Relaxed structures from a DFT study of an O vacancy near the interface of amorphous HfO2 on amorphous Al2O3

They can include metastable forms and reference structures, such as a clean host or a free molecule. Learned potentials proposed many of the starting structures, and made any amorphous part.

A periodic cell (Al52Hf40O157, charge +2), relaxed in HSE06:
249
Lattice="11 0 0 0 11 0 0 0 23.3476" pbc="T T T"
O 6.503 2.684 0.003
O 0.766 4.474 0.141
Hf 0.103 6.53 0.213
Hf 1.244 9.453 0.257
O 2.33 0.199 0.442
O 9.643 3.095 0.481
O 3.765 5.351 0.518
O 7.22 7.37 0.538
Hf 8.146 1.849 0.747
Hf 4.601 2.295 0.709
Hf 4.834 9.655 0.696
O 1.824 7.565 1.146
Hf 8.249 8.97 1.106
O 4.526 7.644 1.226
O 10.213 8.254 1.167
O 8.675 0.026 1.479
O 7.567 5.079 1.453
O 0.911 1.865 1.667
Hf 5.479 5.81 1.787
O 6.459 9.785 1.789
O 5.232 3.82 2.03
O 10.293 5.682 2.008
Hf 0.146 3.748 2.113
O 3.6 9.9 2.213
O 1.018 9.8 2.358
O 6.973 1.685 2.523
Hf 2.245 0.516 2.587
O 4.057 1.595 2.565
Hf 3.046 8.002 2.956
O 1.687 4.327 3.092
Hf 8.516 5.305 3.186
Hf 10.808 8.233 3.173
O 8.574 9.043 3.18
O 4.027 6.286 3.376
O 6.717 6.496 3.411
Hf 7.555 10.919 3.367
O 9.619 3.529 3.481
Hf 5.545 2.76 3.738
O 1.39 7.137 3.708
O 7.203 3.984 4.223
O 9.491 6.944 4.195
O 9.126 0.667 4.446
O 1.576 0.907 4.458
Hf 2.6 5.207 4.605
O 4.515 4.159 4.691
Hf 7.502 7.955 4.708
O 3.316 8.906 4.681
O 6.497 9.835 4.726
O 10.883 9.191 4.924
Hf 8.579 2.595 5.077
O 6.644 1.65 5.169
Hf 10.959 0.147 5.443
O 2.027 3.501 5.675
Hf 5.652 5.659 5.66
O 5.714 7.698 5.733
O 4.295 0.525 5.849
O 7.675 6.135 5.815
Hf 4.674 9.442 5.934
O 1.268 6.045 6.042
O 9.994 5.092 6.141
Hf 10.469 7.199 6.135
O 10.39 2.147 6.186
O 8.646 8.616 6.196
O 3.765 6.04 6.375
Hf 2.703 1.695 6.468
O 1.453 0.046 6.88
O 8.118 3.198 6.923
Hf 0.615 4.168 7.004
O 4.393 2.884 7.092
Hf 5.783 1.34 7.16
O 0.889 8.23 7.322
O 9.953 10.65 7.322
O 6.21 5.037 7.506
Hf 8.373 5.136 7.507
Hf 7.963 9.877 7.537
O 7.811 0.86 7.563
O 5.897 10.247 7.58
Hf 2.519 7.017 7.675
O 3.688 8.793 7.725
O 9.558 6.93 7.889
O 1.502 2.476 7.955
Hf 9.505 1.831 8.118
O 10.069 3.851 8.438
O 1.509 5.359 8.394
Hf 0.604 9.953 8.409
O 3.695 0.819 8.488
Hf 4.929 4.049 8.745
O 6.007 2.319 8.982
O 4.136 5.909 9.324
O 8.362 9.27 9.336
O 10.947 0.787 9.407
Hf 4.212 9.971 9.376
O 8.337 5.492 9.553
Hf 2.159 1.699 9.711
O 3.187 3.53 9.7
O 2.096 10.375 9.762
Hf 9.4 7.343 9.89
O 2.267 7.352 9.882
O 10.98 8.684 9.938
O 8.884 2.204 10
O 5.729 8.494 9.951
Hf 2.192 5.249 10.281
O 5.781 10.955 10.365
Hf 9.566 4.081 10.545
O 0.805 3.794 10.581
O 5.614 3.965 10.824
Hf 5.61 1.873 10.939
Hf 4.502 7.19 10.873
O 10.491 6.055 11.024
Hf 7.187 9.617 11.038
O 3.695 1.481 11.231
O 3.609 9.009 11.222
Hf 10.125 0.872 11.347
Hf 1.497 8.927 11.397
O 8.323 7.9 11.479
O 1.248 1.456 11.624
O 8.16 0.31 11.757
O 3.177 5.982 11.996
O 6.11 6.516 12.011
O 10.145 2.738 12.127
O 8.215 4.441 12.057
Al 6.49 4.777 12.079
O 10.946 10.132 12.115
Al 0.848 3.201 12.259
Al 2.715 1.215 12.747
O 6.426 2.083 12.759
Al 10.716 6.281 12.789
O 1.084 7.458 12.823
Al 7.45 7.346 12.974
O 6.789 9.109 12.976
O 0.615 4.789 13.129
O 2.091 10.458 13.22
Al 8.061 1.326 13.369
O 2.214 2.909 13.383
O 9.03 6.349 13.559
Al 2.716 6.6 13.637
O 4.213 0.644 13.651
O 9.782 0.746 13.659
O 6.549 4.614 13.863
Al 0.295 10.674 13.889
Al 8.336 4.545 13.983
O 3.503 8.195 13.996
Al 5.581 1.531 14.244
O 8.588 2.808 14.308
Al 3.539 10.016 14.27
O 4.341 5.87 14.482
O 6.976 0.451 14.554
Al 1.481 4.087 14.704
O 6.718 7.335 14.737
Al 6.79 9.678 14.667
O 0.809 1.194 14.911
Al 10.169 2.111 14.932
Al 4.853 7.534 15.029
Al 5.354 4.619 15.139
O 1.924 5.832 15.084
O 10.776 9.628 15.209
O 5.129 9.499 15.296
O 5.184 2.813 15.405
O 10.788 3.8 15.358
O 8.185 9.168 15.629
O 8.385 5.203 15.805
O 3.034 10.815 15.782
Al 8.18 7.291 15.893
O 2.364 3.191 16.004
Al 2.148 1.341 16.051
O 9.955 7.062 16.202
O 9.559 1.185 16.321
Al 10.207 5.179 16.443
Al 9.268 10.39 16.377
Al 0.024 8.441 16.49
O 4.295 7.33 16.698
Al 2.239 6.241 16.821
O 5.818 4.892 16.892
Al 4.324 10.312 16.991
O 1.591 7.906 17.143
Al 5.472 2.411 17.167
O 5.271 0.738 17.336
Al 7.604 4.67 17.347
O 7.209 2.856 17.373
O 0.699 5.469 17.357
O 7.347 7.173 17.499
Al 8.441 1.629 17.577
O 10.32 9.674 17.629
O 7.978 10.942 17.685
O 2.464 1.54 17.756
Al 2.516 3.382 17.786
Al 5.605 7.628 17.815
O 3.162 5.186 17.935
O 9.55 4.397 17.96
O 5.492 9.344 18.016
O 2.95 10.053 18.207
O 4.37 3.171 18.42
Al 4.881 4.992 18.463
Al 2.099 8.639 18.669
Al 6.804 10.24 18.761
O 1.157 3.508 18.963
Al 0.134 4.986 19.022
O 9.044 2.066 19.145
O 7.578 5.131 19.099
Al 2.678 0.48 19.239
O 5.357 6.589 19.196
Al 10.675 10.358 19.219
Al 7.939 6.976 19.31
O 0.845 0.604 19.553
Al 8.762 3.839 19.61
O 9.641 6.979 19.569
O 7.449 8.81 19.621
O 0.675 8.982 19.669
O 3.042 7.873 19.918
O 1.057 6.23 19.954
O 6.644 0.376 20.193
Al 1.008 2.264 20.194
O 2.753 1.933 20.302
O 5.324 4.426 20.279
O 9.412 10.782 20.348
Al 3.965 3.181 20.36
Al 10.984 7.56 20.45
Al 8.202 1.28 20.532
O 10.226 4.225 20.536
O 3.834 10.582 20.555
Al 2.649 6.257 20.731
O 7.795 3.051 20.921
Al 5.706 6.05 20.986
O 2.946 4.482 21.092
O 7.275 6.925 21.145
Al 3.966 8.834 21.123
Al 5.205 0.403 21.351
O 5.049 2.225 21.389
Al 7.205 8.679 21.353
Al 6.321 3.465 21.708
O 4.302 6.921 21.685
O 0.461 2.415 21.889
O 5.615 9.317 21.865
Al 9.549 10.642 22.081
O 0.14 8.089 22.165
O 8.456 0.999 22.297
Al 10.36 3.878 22.328
O 1.936 6.282 22.401
O 8.443 9.318 22.44
O 6.33 5.089 22.458
O 9.494 5.581 22.687
O 3.104 8.881 22.734
Al 2.518 4.504 22.87
O 0.064 10.92 22.86
Al 7.787 5.861 23.136
O 5.052 0.466 23.194
Al 1.26 1.524 23.248
O 2.83 2.771 23.285
Al 3.309 7.042 23.322

A periodic cell (Al52Hf40O157, charge +1, net moment 1 μB), relaxed in HSE06:
249
Lattice="11 0 0 0 11 0 0 0 23.3476" pbc="T T T"
O 0.769 4.508 0.113
Hf 0.088 6.561 0.219
Hf 1.261 9.485 0.245
O 2.348 0.226 0.39
O 9.669 3.117 0.457
O 3.762 5.361 0.51
O 7.17 7.415 0.495
Hf 4.593 2.325 0.64
Hf 4.815 9.673 0.748
Hf 8.189 1.861 0.751
O 1.806 7.592 1.145
O 4.515 7.645 1.25
O 10.148 8.245 1.17
Hf 8.202 9.003 1.157
O 7.563 5.127 1.44
O 8.615 0.016 1.469
O 0.912 1.888 1.629
Hf 5.477 5.792 1.803
O 6.394 9.785 1.909
O 5.239 3.799 1.996
O 10.294 5.672 1.975
Hf 0.163 3.776 2.095
O 3.509 9.874 2.201
O 0.93 9.896 2.291
O 4.047 1.59 2.454
Hf 2.236 0.548 2.553
O 7.206 1.855 2.584
Hf 3.049 7.969 2.996
O 1.708 4.341 3.088
Hf 8.528 5.312 3.173
Hf 10.781 8.337 3.164
O 8.537 9.052 3.217
O 4.039 6.24 3.382
O 6.733 6.493 3.441
O 9.648 3.552 3.454
Hf 7.477 10.99 3.461
Hf 5.605 2.629 3.677
O 1.344 7.249 3.719
O 9.529 6.94 4.169
O 7.219 4.027 4.272
O 1.625 0.909 4.439
O 9.169 0.722 4.464
Hf 2.705 5.075 4.63
O 4.567 4.065 4.679
O 3.434 8.888 4.682
Hf 7.599 7.936 4.766
O 10.89 9.264 4.908
Hf 8.626 2.636 5.063
O 6.735 1.675 5.223
O 6.799 9.872 5.159
Hf 10.977 0.195 5.416
Hf 5.743 5.593 5.582
O 2.075 3.418 5.673
O 5.767 7.662 5.7
O 7.747 6.116 5.826
O 4.361 0.495 5.87
O 1.345 5.966 6.012
Hf 4.756 9.407 5.992
O 10.037 5.015 6.077
Hf 10.548 7.126 6.093
O 10.452 2.18 6.202
O 3.843 5.979 6.349
O 8.812 8.48 6.264
Hf 2.76 1.64 6.489
O 1.488 0.024 6.864
O 8.171 3.16 6.953
Hf 0.643 4.111 6.982
Hf 5.838 1.341 7.149
O 4.423 2.86 7.104
O 0.958 8.191 7.273
O 9.968 10.661 7.281
Hf 7.956 9.866 7.394
O 6.26 4.99 7.462
Hf 8.427 5.097 7.494
O 7.829 0.834 7.616
Hf 2.581 6.955 7.638
O 3.737 8.745 7.72
O 5.872 10.259 7.686
O 9.722 6.785 7.884
O 1.534 2.449 7.959
Hf 9.526 1.809 8.107
O 10.113 3.844 8.44
O 1.565 5.317 8.368
Hf 0.617 9.919 8.351
O 3.688 0.81 8.499
Hf 4.965 4.046 8.717
O 6.03 2.312 8.989
O 8.327 9.194 9.213
O 4.161 5.908 9.29
O 10.97 0.755 9.394
Hf 4.245 9.967 9.361
O 8.337 5.478 9.534
Hf 2.172 1.679 9.706
O 3.223 3.511 9.695
O 2.102 10.334 9.729
Hf 9.414 7.326 9.831
O 2.281 7.323 9.876
O 10.984 8.669 9.895
O 8.922 2.198 9.991
O 5.741 8.483 9.951
Hf 2.221 5.223 10.26
O 5.777 10.946 10.407
Hf 9.589 4.077 10.528
O 0.828 3.787 10.577
O 5.629 3.972 10.815
Hf 5.604 1.876 10.93
Hf 4.509 7.181 10.856
O 10.499 6.051 11.001
Hf 7.224 9.604 10.971
O 3.695 1.474 11.237
O 3.615 8.992 11.211
Hf 10.152 0.864 11.324
Hf 1.507 8.905 11.345
O 8.353 7.898 11.439
O 1.255 1.448 11.625
O 8.194 0.293 11.725
O 8.234 4.44 12.043
O 3.201 5.964 11.989
O 6.13 6.52 11.995
O 10.158 2.733 12.118
Al 6.512 4.785 12.058
O 10.966 10.115 12.094
Al 0.857 3.197 12.253
Al 2.723 1.211 12.749
O 6.446 2.074 12.742
Al 10.729 6.28 12.761
O 1.104 7.447 12.803
Al 7.476 7.356 12.938
O 6.827 9.112 12.936
O 0.617 4.785 13.122
O 2.105 10.464 13.218
Al 8.081 1.316 13.338
O 2.221 2.909 13.379
O 9.046 6.355 13.539
O 9.799 0.737 13.646
Al 2.727 6.602 13.619
O 4.223 0.653 13.66
O 6.568 4.621 13.844
Al 0.312 10.665 13.868
Al 8.353 4.543 13.96
O 3.511 8.195 13.993
Al 5.605 1.528 14.234
O 8.602 2.803 14.289
Al 3.549 10.016 14.261
O 7 0.444 14.53
O 4.358 5.878 14.479
Al 6.81 9.668 14.63
Al 1.491 4.083 14.693
O 6.736 7.351 14.715
O 0.819 1.19 14.905
Al 10.179 2.105 14.917
Al 4.869 7.542 15.019
Al 5.377 4.628 15.12
O 1.938 5.829 15.071
O 10.792 9.625 15.196
O 5.149 9.502 15.273
O 5.21 2.827 15.38
O 10.799 3.795 15.352
O 8.199 9.172 15.615
O 8.396 5.207 15.788
O 3.036 10.799 15.778
Al 8.191 7.299 15.879
Al 2.161 1.333 16.043
O 2.375 3.187 15.995
O 9.967 7.066 16.19
O 9.563 1.183 16.309
Al 10.216 5.18 16.428
Al 9.28 10.39 16.365
Al 0.039 8.443 16.479
O 4.325 7.349 16.692
Al 2.24 6.239 16.807
O 5.836 4.891 16.88
Al 4.346 10.315 16.975
Al 5.485 2.428 17.143
O 1.609 7.909 17.131
O 5.271 0.758 17.27
Al 7.623 4.671 17.335
O 0.702 5.479 17.347
O 7.225 2.857 17.369
O 7.366 7.187 17.493
Al 8.454 1.624 17.574
O 10.336 9.677 17.617
O 2.469 1.538 17.749
O 7.994 10.936 17.69
Al 2.53 3.379 17.777
Al 5.627 7.644 17.815
O 9.554 4.397 17.94
O 3.175 5.189 17.912
O 5.522 9.363 18.013
O 2.978 10.056 18.203
O 4.381 3.174 18.403
Al 4.893 4.996 18.45
Al 2.12 8.643 18.659
Al 6.843 10.225 18.785
O 1.162 3.519 18.947
Al 0.142 5.003 19.016
O 9.074 2.062 19.136
O 7.592 5.137 19.085
Al 2.696 0.482 19.236
O 5.372 6.592 19.187
Al 10.691 10.358 19.212
Al 7.953 6.975 19.312
O 0.861 0.604 19.546
Al 8.773 3.84 19.594
O 9.658 6.986 19.556
O 7.457 8.795 19.65
O 0.694 8.984 19.653
O 1.074 6.247 19.941
O 3.064 7.889 19.913
O 6.658 0.389 20.185
Al 1.017 2.27 20.174
O 2.764 1.948 20.283
O 5.339 4.421 20.259
O 9.421 10.76 20.337
Al 3.977 3.192 20.362
Al 10.996 7.572 20.448
Al 8.228 1.278 20.527
O 10.227 4.255 20.518
O 3.846 10.596 20.555
Al 2.664 6.282 20.73
O 7.801 3.049 20.892
Al 5.708 6.042 20.982
O 2.959 4.507 21.073
Al 3.984 8.846 21.131
O 7.288 6.905 21.151
Al 5.231 0.389 21.365
O 5.045 2.234 21.418
Al 7.211 8.658 21.394
Al 6.348 3.456 21.711
O 4.318 6.931 21.682
O 0.459 2.439 21.856
O 5.626 9.336 21.858
Al 9.552 10.627 22.078
O 0.135 8.12 22.156
O 8.493 1.009 22.278
Al 10.366 3.91 22.313
O 6.329 5.079 22.448
O 1.944 6.316 22.39
O 8.439 9.324 22.463
O 9.485 5.609 22.67
O 3.122 8.889 22.736
O 0.074 10.939 22.833
Al 2.513 4.534 22.85
Al 7.773 5.903 23.115
O 5.086 0.459 23.201
Al 1.261 1.545 23.213
O 2.81 2.798 23.236
O 6.54 2.669 23.344
Al 3.31 7.061 23.332

A periodic cell (Al52Hf40O157), relaxed in HSE06:
249
Lattice="11 0 0 0 11 0 0 0 23.3476" pbc="T T T"
O 0.76 4.502 0.142
Hf 0.068 6.546 0.236
Hf 1.209 9.492 0.339
O 2.417 0.171 0.489
Hf 4.675 2.349 0.526
O 9.666 3.075 0.502
O 3.764 5.409 0.496
O 7.218 7.277 0.594
Hf 8.153 1.85 0.805
Hf 4.604 9.845 0.827
O 1.787 7.582 1.137
Hf 8.136 8.949 1.081
O 4.476 7.752 1.249
O 10.144 8.27 1.155
O 8.622 0.003 1.481
O 7.487 4.978 1.566
O 0.994 1.922 1.678
O 6.362 9.798 1.749
Hf 5.367 5.804 1.855
O 5.084 3.797 2
O 10.203 5.651 2.001
Hf 0.084 3.762 2.137
O 4.261 1.383 2.193
O 0.984 9.812 2.385
O 3.539 9.927 2.474
O 6.982 1.717 2.579
Hf 2.361 0.686 2.722
O 1.636 4.413 3.042
Hf 2.924 8.025 3.015
Hf 10.7 8.31 3.171
O 8.479 9.021 3.157
Hf 8.438 5.259 3.305
O 3.919 6.303 3.312
Hf 7.426 10.892 3.351
O 9.541 3.478 3.505
O 6.625 6.463 3.474
Hf 5.221 2.606 3.711
O 1.238 7.172 3.693
O 9.44 6.947 4.191
O 1.343 0.892 4.447
O 7.117 3.994 4.355
O 8.982 0.588 4.472
O 4.478 4.226 4.617
Hf 2.582 5.194 4.591
Hf 7.47 7.933 4.725
O 6.387 9.761 4.703
O 3.237 8.665 4.851
O 10.787 9.173 4.966
Hf 8.389 2.53 5.063
O 6.463 1.595 5.166
Hf 10.813 0.134 5.472
O 1.909 3.538 5.563
Hf 5.703 5.563 5.634
O 7.729 6.085 5.786
O 5.741 7.599 5.809
O 4.199 0.297 6.043
O 1.298 6.063 6.049
Hf 4.65 9.305 5.993
Hf 2.661 1.649 6.063
Hf 10.493 7.184 6.111
O 10.294 2.093 6.179
O 10.038 5.093 6.153
O 8.587 8.616 6.213
O 3.791 5.932 6.415
O 1.418 0.029 6.821
O 8.11 3.177 6.928
O 4.356 2.825 7.016
Hf 0.638 4.124 7.013
Hf 5.663 1.25 7.189
O 0.899 8.211 7.318
O 9.907 10.636 7.389
O 7.736 0.825 7.518
O 6.252 5.008 7.51
Hf 8.407 5.116 7.495
Hf 2.532 6.963 7.648
Hf 7.936 9.841 7.579
O 5.889 10.12 7.657
O 1.603 2.434 7.832
O 3.694 8.704 7.801
O 9.565 6.936 7.875
Hf 9.435 1.806 8.086
O 10.072 3.809 8.431
O 1.519 5.324 8.393
Hf 0.643 9.95 8.354
Hf 4.892 4.022 8.646
O 3.88 0.777 8.661
O 6.009 2.349 8.941
O 4.134 5.89 9.312
O 10.996 0.808 9.369
O 8.383 9.244 9.374
Hf 4.28 9.914 9.402
O 8.37 5.478 9.545
Hf 2.225 1.649 9.596
O 3.185 3.507 9.686
O 2.127 10.334 9.733
O 2.228 7.305 9.909
Hf 9.419 7.335 9.878
O 10.988 8.685 9.914
O 8.882 2.175 10
O 5.787 8.45 10.009
Hf 2.201 5.231 10.281
O 5.845 10.932 10.421
Hf 9.583 4.057 10.527
O 0.779 3.826 10.578
O 5.615 3.972 10.802
Hf 5.6 1.879 10.884
Hf 4.542 7.132 10.872
O 10.499 6.056 11.027
Hf 7.241 9.602 11.071
O 3.715 1.495 11.245
O 3.629 8.946 11.22
Hf 10.195 0.85 11.297
Hf 1.516 8.88 11.337
O 8.362 7.869 11.502
O 1.286 1.46 11.571
O 8.245 0.268 11.769
O 3.204 5.956 12.006
O 6.138 6.482 12.03
O 10.166 2.701 12.116
O 8.241 4.426 12.057
Al 6.512 4.739 12.065
O 10.992 10.118 12.105
Al 0.867 3.182 12.231
Al 2.736 1.211 12.723
O 6.47 2.068 12.704
Al 10.736 6.267 12.779
O 1.108 7.443 12.824
Al 7.477 7.317 12.98
O 6.824 9.081 13.001
O 0.627 4.771 13.123
O 2.124 10.471 13.23
Al 8.118 1.317 13.331
O 2.224 2.9 13.371
O 4.25 0.642 13.64
O 9.056 6.326 13.572
Al 2.728 6.607 13.624
O 9.823 0.728 13.678
O 6.569 4.575 13.859
Al 0.332 10.664 13.877
Al 8.36 4.529 13.974
O 3.53 8.194 13.998
Al 5.627 1.537 14.193
O 8.623 2.795 14.297
Al 3.575 10.022 14.262
O 7.014 0.457 14.528
O 4.365 5.856 14.482
Al 1.502 4.084 14.684
O 6.741 7.298 14.744
Al 6.821 9.691 14.668
O 0.849 1.189 14.908
Al 10.209 2.103 14.918
Al 4.879 7.521 15.018
Al 5.374 4.599 15.133
O 1.943 5.833 15.072
O 10.809 9.625 15.213
O 5.164 9.495 15.297
O 5.221 2.78 15.405
O 10.818 3.795 15.357
O 8.213 9.165 15.624
O 8.412 5.189 15.804
O 3.085 10.83 15.779
Al 8.196 7.287 15.889
Al 2.185 1.349 16.038
O 2.394 3.195 15.989
O 9.967 7.064 16.211
O 9.623 1.196 16.324
Al 10.233 5.174 16.439
Al 9.303 10.402 16.361
Al 0.038 8.443 16.502
O 4.291 7.326 16.679
Al 2.271 6.25 16.807
O 5.84 4.882 16.879
Al 4.335 10.309 17.004
O 1.607 7.911 17.148
Al 5.508 2.385 17.174
Al 7.621 4.666 17.339
O 0.724 5.484 17.346
O 5.324 0.707 17.403
O 7.243 2.85 17.37
O 7.346 7.168 17.485
Al 8.501 1.646 17.57
O 10.339 9.688 17.633
O 8.001 10.97 17.626
O 2.5 1.546 17.743
Al 2.54 3.384 17.777
Al 5.602 7.615 17.803
O 3.185 5.17 17.902
O 9.588 4.387 17.953
O 5.493 9.326 18.016
O 2.946 10.066 18.197
O 4.406 3.164 18.412
Al 4.897 4.978 18.452
Al 2.101 8.653 18.678
Al 6.803 10.293 18.69
O 1.175 3.52 18.948
Al 0.165 5.011 19.018
O 9.111 2.058 19.138
O 7.61 5.135 19.076
Al 2.692 0.5 19.242
O 5.32 6.578 19.167
Al 10.689 10.374 19.234
Al 7.974 7.004 19.279
O 0.862 0.625 19.545
O 9.684 6.944 19.528
O 7.557 8.892 19.523
Al 8.809 3.847 19.593
O 0.676 8.989 19.676
O 1.096 6.254 19.939
O 3.054 7.913 19.927
O 6.683 0.423 20.135
Al 1.012 2.289 20.201
O 2.762 1.973 20.286
O 5.347 4.438 20.27
Al 3.978 3.206 20.381
O 9.451 10.797 20.388
Al 8.251 1.284 20.535
O 10.27 4.222 20.54
Al 10.993 7.558 20.454
O 3.816 10.631 20.531
Al 2.677 6.298 20.749
O 7.83 3.049 20.87
Al 5.727 6.087 20.973
O 7.242 7.01 21.007
O 2.967 4.521 21.09
Al 3.979 8.877 21.127
Al 7.22 8.747 21.242
Al 5.263 0.36 21.308
O 5.068 2.252 21.415
Al 6.377 3.494 21.656
O 4.315 6.953 21.686
O 5.634 9.382 21.7
O 0.486 2.407 21.906
Al 9.546 10.651 22.131
O 0.084 8.073 22.164
O 8.471 1.024 22.313
Al 10.38 3.867 22.348
O 6.41 5.112 22.4
O 1.935 6.322 22.4
O 8.404 9.33 22.427
O 9.464 5.536 22.71
O 3.104 8.932 22.746
Al 2.505 4.55 22.87
O 0.074 10.939 22.898
O 5.145 0.457 23.105
O 2.83 2.801 23.221
Al 1.355 1.553 23.281
O 6.599 2.741 23.309
Al 7.8 5.734 23.313
Al 3.309 7.108 23.332
